Relaxed structures: P63/mmc Mg(0001) on P21/c Co2Al9(101)

8 cells of Mg(0001) on 1 of Co2Al9(101), with [11-20] along [010]; the film is strained by −0.1% and −1.1% in the plane and +0.4% along its normal. The learned potential PET-MAD placed the film on the substrate, for up to three pairs of terminations. DFT then relaxed up to 6 Å on each side of the interface, with the rest of the substrate held and the rest of the film rigid, and the same atoms of each slab alone.

The interface (45 Al, 10 Co and 40 Mg atoms), relaxed in r2SCAN+rVV10:
95
Lattice="6.2156 0 0 0 10.8744 0 0 0 38.4" pbc="T T F"
Al 4.847 1.324 7.644
Al 6.15 9.788 7.941
Al 3.995 4.663 8.079
Al 2.467 2.507 8.256
Al 5.481 7.218 8.336
Al 1.451 5.437 8.643
Al 2.731 10.711 8.553
Al 2.005 8.107 8.781
Co 0.671 0.978 8.879
Al 6.19 3.159 9.187
Co 5.525 5.305 9.773
Al 4.322 9.018 9.962
Al 4.928 0.925 10.314
Al 3.412 6.371 10.283
Al 3.828 3.607 10.624
Al 0.712 9.982 10.567
Al 1.738 1.842 10.892
Al 0.273 7.277 10.949
Al 1.182 4.595 11.231
Co 2.398 8.317 11.281
Al 3.101 10.497 11.81
Co 3.831 1.802 12.243
Al 5.033 5.446 12.28
Al 5.977 2.812 12.612
Al 4.42 8.251 12.63
Al 2.402 6.459 12.893
Al 5.51 0.148 12.97
Al 2.878 3.782 13.295
Al 1.313 9.218 13.254
Al 1.909 1.169 13.604
Co 0.73 4.816 13.635
Al 6.209 6.991 14.127
Co 5.483 9.182 14.569
Al 4.315 1.967 14.675
Al 3.345 10.211 14.944
Al 4.905 4.789 15
Al 0.694 2.987 15.278
Al 3.804 7.525 15.307
Al 1.801 5.738 15.604
Al 0.225 0.273 15.665
Al 1.146 8.496 15.949
Co 2.377 1.324 16.03
Al 3.127 3.524 16.454
Co 3.845 5.721 16.966
Al 4.999 9.258 17.052
Al 4.321 1.291 17.421
Al 5.98 6.707 17.526
Al 2.413 10.28 17.563
Al 5.45 4.097 17.819
Al 2.79 7.605 17.921
Al 1.305 2.287 17.966
Al 1.879 4.999 18.233
Co 0.774 8.703 18.358
Al 0.02 0.007 18.62
Co 5.564 2.147 19.17
Mg 3.389 3.347 19.909
Mg 4.237 6.167 19.95
Mg 1.091 6.722 20.28
Mg 5.461 8.898 20.435
Mg 2.365 9.247 20.392
Mg 4.152 0.665 20.569
Mg 0.272 3.977 20.561
Mg 1.099 1.166 20.823
Mg 2.582 5.373 22.75
Mg 4.26 2.727 22.906
Mg 5.675 5.518 22.996
Mg 4.053 8.111 22.972
Mg 1 8.152 23.088
Mg 5.722 10.832 23.146
Mg 2.619 10.858 23.119
Mg 1.127 2.778 23.252
Mg 1.05 0.934 25.657
Mg 4.158 0.934 25.657
Mg 2.604 3.653 25.657
Mg 5.712 3.653 25.657
Mg 1.05 6.372 25.657
Mg 4.158 6.372 25.657
Mg 2.604 9.09 25.657
Mg 5.712 9.09 25.657
Mg 2.604 0.017 28.261
Mg 5.712 0.017 28.261
Mg 1.05 2.736 28.261
Mg 4.158 2.736 28.261
Mg 2.604 5.454 28.261
Mg 5.712 5.454 28.261
Mg 1.05 8.173 28.261
Mg 4.158 8.173 28.261
Mg 1.049 0.934 30.885
Mg 4.157 0.934 30.885
Mg 2.603 3.653 30.885
Mg 5.71 3.653 30.885
Mg 1.049 6.372 30.885
Mg 4.157 6.372 30.885
Mg 2.603 9.09 30.885
Mg 5.71 9.09 30.885

The slab of P21/c Co2Al9(101) alone (45 Al and 10 Co atoms), relaxed in r2SCAN+rVV10:
55
Lattice="6.2156 0 0 0 10.8744 0 0 0 25.6" pbc="T T F"
Al 4.847 1.324 7.06
Al 6.15 9.788 7.357
Al 3.995 4.663 7.495
Al 2.467 2.507 7.672
Al 5.481 7.218 7.752
Al 2.731 10.711 7.968
Al 1.451 5.437 8.059
Al 2.005 8.107 8.197
Co 0.671 0.978 8.295
Al 6.19 3.159 8.603
Co 5.525 5.305 9.189
Al 4.322 9.018 9.378
Al 4.928 0.925 9.73
Al 3.412 6.371 9.698
Al 3.828 3.607 10.04
Al 0.712 9.982 9.983
Al 1.738 1.842 10.308
Al 0.273 7.277 10.365
Al 1.182 4.595 10.647
Co 2.398 8.317 10.697
Al 3.101 10.497 11.226
Co 3.831 1.802 11.658
Al 5.033 5.446 11.696
Al 5.977 2.812 12.028
Al 4.42 8.251 12.046
Al 2.402 6.459 12.309
Al 5.51 0.148 12.386
Al 2.878 3.782 12.711
Al 1.313 9.218 12.669
Al 1.919 1.174 13.021
Co 0.725 4.811 13.032
Al 6.205 6.97 13.55
Co 5.493 9.17 13.982
Al 4.308 2 14.109
Al 4.866 4.757 14.449
Al 3.353 10.198 14.387
Al 0.738 3.027 14.685
Al 3.82 7.514 14.758
Al 0.273 0.255 15.025
Al 1.832 5.652 14.986
Al 1.187 8.447 15.363
Co 2.404 1.326 15.501
Al 3.163 3.454 16.192
Co 3.78 5.669 16.401
Al 5.093 9.337 16.478
Al 4.471 1.107 16.725
Al 5.798 6.773 16.921
Al 2.326 10.288 17.035
Al 0.996 2.031 17.213
Al 5.587 4.153 17.215
Al 2.99 7.71 17.392
Al 1.754 5.419 17.692
Co 0.821 8.652 17.701
Co 5.421 2.105 18.511
Al 6.135 10.728 18.524

The strained slab of P63/mmc Mg(0001) alone (40 Mg atoms), relaxed in r2SCAN+rVV10:
40
Lattice="6.2156 0 0 0 10.8744 0 0 0 24" pbc="T T F"
Mg 1.106 0.912 6.779
Mg 4.215 0.914 6.778
Mg 2.661 3.63 6.779
Mg 5.769 3.63 6.775
Mg 1.108 6.347 6.778
Mg 4.215 6.35 6.776
Mg 2.661 9.068 6.777
Mg 5.769 9.069 6.774
Mg 1.111 2.711 9.4
Mg 4.219 2.71 9.402
Mg 2.663 5.429 9.402
Mg 5.771 5.427 9.4
Mg 1.109 8.146 9.399
Mg 4.217 8.147 9.4
Mg 2.663 10.867 9.401
Mg 5.771 10.865 9.401
Mg 1.109 0.909 11.998
Mg 4.217 0.909 11.998
Mg 2.663 3.628 11.998
Mg 5.771 3.628 11.998
Mg 1.109 6.347 11.998
Mg 4.217 6.347 11.998
Mg 2.663 9.065 11.998
Mg 5.771 9.065 11.998
Mg 1.109 2.711 14.601
Mg 4.217 2.711 14.601
Mg 2.663 5.429 14.601
Mg 5.771 5.429 14.601
Mg 1.109 8.148 14.601
Mg 4.217 8.148 14.601
Mg 2.663 10.867 14.601
Mg 5.771 10.867 14.601
Mg 1.108 0.91 17.226
Mg 4.216 0.91 17.226
Mg 2.662 3.628 17.226
Mg 5.77 3.628 17.226
Mg 1.108 6.347 17.226
Mg 4.216 6.347 17.226
Mg 2.662 9.065 17.226
Mg 5.77 9.065 17.226

The interface (45 Al, 10 Co and 40 Mg atoms), relaxed in r2SCAN+rVV10:
95
Lattice="6.2156 0 0 0 10.8744 0 0 0 38.4" pbc="T T F"
Al 3.182 6.687 7.465
Co 3.915 8.801 8.101
Al 4.851 1.515 8.152
Al 5.967 9.898 8.412
Al 4.182 4.458 8.48
Al 2.404 2.504 8.754
Al 5.532 7.193 8.764
Al 2.722 10.743 8.809
Al 1.437 5.347 9.067
Al 1.932 8.16 9.275
Co 0.668 0.966 9.377
Al 0.024 3.145 9.819
Co 5.522 5.295 10.295
Al 4.279 9.018 10.412
Al 3.393 6.347 10.711
Al 4.924 0.929 10.807
Al 0.716 9.979 11.033
Al 3.813 3.621 11.111
Al 1.759 1.819 11.391
Al 0.255 7.292 11.405
Al 1.206 4.643 11.726
Co 2.393 8.3 11.77
Al 3.102 10.492 12.266
Co 3.831 1.807 12.732
Al 5.03 5.457 12.762
Al 5.986 2.825 13.054
Al 4.421 8.263 13.095
Al 2.402 6.459 13.379
Al 5.51 0.148 13.456
Al 1.319 9.218 13.75
Al 2.873 3.781 13.75
Al 1.956 1.137 14.11
Co 0.717 4.788 14.112
Al 0.01 6.972 14.593
Co 5.525 9.158 15.118
Al 4.277 2.032 15.217
Al 4.794 4.748 15.453
Al 3.442 10.234 15.636
Al 0.721 3.019 15.733
Al 3.783 7.517 15.707
Al 0.195 0.322 16.026
Al 1.9 5.617 15.976
Al 1.326 8.511 16.396
Co 2.341 1.34 16.603
Al 3.034 3.466 17.381
Co 3.79 5.663 17.457
Al 5.787 6.888 17.458
Al 5.409 9.521 17.863
Al 4.273 1.081 18.027
Al 5.667 4.285 18.112
Al 0.638 1.908 18.225
Al 2.056 10.401 18.186
Al 3.314 7.886 18.38
Al 1.669 5.892 18.615
Co 1.039 8.338 18.779
Mg 3.759 4.657 20.237
Mg 5.455 7.305 20.397
Mg 2.331 1.778 20.534
Mg 3.792 9.973 20.482
Mg 5.345 1.904 20.626
Mg 0.639 10.054 20.648
Mg 0.712 4.426 20.765
Mg 2.214 7.34 20.921
Mg 5.337 5.529 23.131
Mg 2.256 0.061 23.196
Mg 5.336 0.081 23.193
Mg 3.786 2.813 23.162
Mg 3.84 8.254 23.229
Mg 0.699 2.742 23.259
Mg 2.244 5.477 23.258
Mg 0.678 8.241 23.297
Mg 2.248 1.873 25.817
Mg 5.356 1.873 25.817
Mg 0.694 4.592 25.817
Mg 3.802 4.592 25.817
Mg 2.248 7.31 25.817
Mg 5.356 7.31 25.817
Mg 0.694 10.029 25.817
Mg 3.802 10.029 25.817
Mg 2.248 0.072 28.42
Mg 5.356 0.072 28.42
Mg 0.694 2.79 28.42
Mg 3.802 2.79 28.42
Mg 2.248 5.509 28.42
Mg 5.356 5.509 28.42
Mg 0.694 8.227 28.42
Mg 3.802 8.227 28.42
Mg 2.247 1.873 31.045
Mg 5.354 1.873 31.045
Mg 0.693 4.591 31.045
Mg 3.801 4.591 31.045
Mg 2.247 7.31 31.045
Mg 5.354 7.31 31.045
Mg 0.693 10.029 31.045
Mg 3.801 10.029 31.045

The slab of P21/c Co2Al9(101) alone (45 Al and 10 Co atoms), relaxed in r2SCAN+rVV10:
55
Lattice="6.2156 0 0 0 10.8744 0 0 0 25.6" pbc="T T F"
Al 3.182 6.687 7.17
Co 3.915 8.801 7.806
Al 4.851 1.515 7.857
Al 5.967 9.898 8.117
Al 4.182 4.458 8.185
Al 2.404 2.504 8.458
Al 5.532 7.193 8.469
Al 2.722 10.743 8.514
Al 1.437 5.347 8.772
Al 1.932 8.16 8.98
Co 0.668 0.966 9.081
Al 0.024 3.145 9.523
Co 5.522 5.295 9.999
Al 4.279 9.018 10.117
Al 3.393 6.347 10.415
Al 4.924 0.929 10.511
Al 0.716 9.979 10.738
Al 3.813 3.621 10.816
Al 1.759 1.819 11.095
Al 0.255 7.292 11.11
Al 1.206 4.643 11.431
Co 2.393 8.3 11.474
Al 3.102 10.492 11.971
Co 3.831 1.807 12.436
Al 5.03 5.457 12.466
Al 5.986 2.825 12.758
Al 4.421 8.263 12.8
Al 2.402 6.459 13.083
Al 5.51 0.148 13.16
Al 2.872 3.796 13.454
Al 1.343 9.218 13.491
Al 1.957 1.156 13.807
Co 0.723 4.798 13.801
Al 6.214 6.974 14.297
Co 5.524 9.172 14.812
Al 4.283 2.039 14.866
Al 4.816 4.755 15.155
Al 3.389 10.188 15.317
Al 0.732 3.021 15.447
Al 3.851 7.517 15.507
Al 0.29 0.283 15.71
Al 1.894 5.626 15.682
Al 1.284 8.405 16.139
Co 2.382 1.343 16.343
Al 3.028 3.499 17.052
Co 3.796 5.658 17.142
Al 4.453 1.132 17.407
Al 5.743 6.819 17.549
Al 5.423 9.5 17.513
Al 5.647 4.2 17.788
Al 2.11 10.347 17.91
Al 0.707 1.906 17.961
Al 3.318 7.876 18.173
Al 1.756 5.837 18.401
Co 1.065 8.319 18.454

The interface (45 Al, 10 Co and 40 Mg atoms), relaxed in r2SCAN+rVV10:
95
Lattice="6.2156 0 0 0 10.8744 0 0 0 38.4" pbc="T T F"
Al 4.809 0.814 7.723
Co 4.143 9.183 7.656
Al 0.179 9.65 7.924
Al 3.845 4.721 8.13
Al 5.277 7.177 8.221
Al 2.519 2.448 8.332
Al 1.337 5.455 8.645
Al 2.25 7.995 8.621
Al 2.619 10.661 8.614
Co 0.665 0.958 8.944
Al 6.113 3.128 9.034
Co 5.474 5.282 9.751
Al 4.399 9.057 9.961
Al 5.024 0.991 10.431
Al 3.374 6.321 10.369
Al 0.731 9.958 10.611
Al 3.836 3.596 10.657
Al 0.294 7.285 10.812
Al 1.715 1.868 10.926
Al 1.155 4.578 11.224
Co 2.428 8.313 11.274
Al 3.11 10.508 11.788
Co 3.826 1.813 12.281
Al 5.059 5.47 12.29
Al 4.432 8.249 12.626
Al 5.973 2.819 12.653
Al 2.402 6.459 12.913
Al 5.51 0.148 12.99
Al 2.865 3.783 13.329
Al 1.313 9.218 13.274
Al 1.908 1.154 13.629
Co 0.724 4.814 13.671
Al 0.006 7 14.143
Co 5.486 9.184 14.583
Al 4.315 1.951 14.681
Al 4.892 4.806 14.985
Al 3.344 10.203 14.992
Al 0.682 2.974 15.326
Al 3.794 7.52 15.307
Al 1.782 5.735 15.632
Al 0.231 0.282 15.692
Al 1.165 8.523 15.971
Co 2.392 1.321 16.067
Al 3.14 3.513 16.442
Co 3.828 5.713 16.957
Al 5.002 9.214 17.073
Al 4.411 1.355 17.393
Al 5.992 6.696 17.501
Al 5.443 4.092 17.735
Al 2.462 10.31 17.653
Al 2.784 7.583 17.923
Al 1.327 2.242 18.061
Al 1.85 4.937 18.24
Co 0.789 8.685 18.373
Al 0.018 0.003 18.604
Mg 4.219 6.1 19.88
Mg 1.052 6.555 20.329
Mg 4.235 0.861 20.424
Mg 2.848 3.51 20.425
Mg 2.461 9.135 20.408
Mg 5.991 3.627 20.468
Mg 5.521 8.927 20.454
Mg 1.217 1.004 20.763
Mg 2.609 5.431 22.908
Mg 5.696 5.469 22.937
Mg 4.227 2.695 23.019
Mg 4.117 8.091 22.98
Mg 1.109 2.768 23.121
Mg 1.038 8.139 23.067
Mg 2.683 10.818 23.084
Mg 5.758 10.829 23.065
Mg 1.069 0.916 25.621
Mg 4.177 0.916 25.621
Mg 2.623 3.635 25.621
Mg 5.731 3.635 25.621
Mg 1.069 6.353 25.621
Mg 4.177 6.353 25.621
Mg 2.623 9.072 25.621
Mg 5.731 9.072 25.621
Mg 1.07 2.717 28.224
Mg 4.177 2.717 28.224
Mg 2.623 5.436 28.224
Mg 5.731 5.436 28.224
Mg 1.07 8.155 28.224
Mg 4.177 8.155 28.224
Mg 2.623 10.873 28.224
Mg 5.731 10.873 28.224
Mg 1.068 0.916 30.848
Mg 4.176 0.916 30.848
Mg 2.622 3.635 30.848
Mg 5.73 3.635 30.848
Mg 1.068 6.353 30.848
Mg 4.176 6.353 30.848
Mg 2.622 9.072 30.848
Mg 5.73 9.072 30.848

The slab of P21/c Co2Al9(101) alone (45 Al and 10 Co atoms), relaxed in r2SCAN+rVV10:
55
Lattice="6.2156 0 0 0 10.8744 0 0 0 25.6" pbc="T T F"
Al 4.809 0.814 7.244
Co 4.143 9.183 7.177
Al 0.179 9.65 7.445
Al 3.845 4.721 7.651
Al 5.277 7.177 7.742
Al 2.519 2.448 7.853
Al 2.25 7.995 8.143
Al 2.619 10.661 8.136
Al 1.337 5.455 8.166
Co 0.665 0.958 8.465
Al 6.113 3.128 8.555
Co 5.474 5.282 9.272
Al 4.399 9.057 9.482
Al 3.374 6.321 9.89
Al 5.024 0.991 9.953
Al 0.731 9.958 10.132
Al 3.836 3.596 10.178
Al 0.294 7.285 10.333
Al 1.715 1.868 10.447
Al 1.155 4.578 10.745
Co 2.428 8.313 10.795
Al 3.11 10.508 11.309
Co 3.826 1.813 11.802
Al 5.059 5.47 11.811
Al 4.432 8.249 12.147
Al 5.973 2.819 12.174
Al 2.402 6.459 12.434
Al 5.51 0.148 12.511
Al 2.826 3.778 12.815
Al 1.313 9.218 12.794
Al 1.908 1.149 13.151
Co 0.705 4.82 13.175
Al 6.205 6.989 13.662
Co 5.495 9.184 14.104
Al 4.286 1.994 14.204
Al 4.779 4.808 14.446
Al 3.349 10.192 14.504
Al 0.711 3.001 14.815
Al 3.817 7.523 14.897
Al 0.311 0.24 15.207
Al 1.755 5.676 15.177
Al 1.175 8.472 15.485
Co 2.418 1.329 15.668
Al 3.156 3.471 16.18
Co 3.8 5.664 16.49
Al 5.06 9.316 16.644
Al 4.577 1.234 16.791
Al 5.591 4.213 17.058
Al 5.873 6.77 17.125
Al 2.469 10.257 17.165
Al 1.033 2.246 17.464
Al 2.849 7.568 17.498
Al 1.802 5.099 17.838
Co 0.827 8.714 17.797
Al 0.136 10.833 18.409
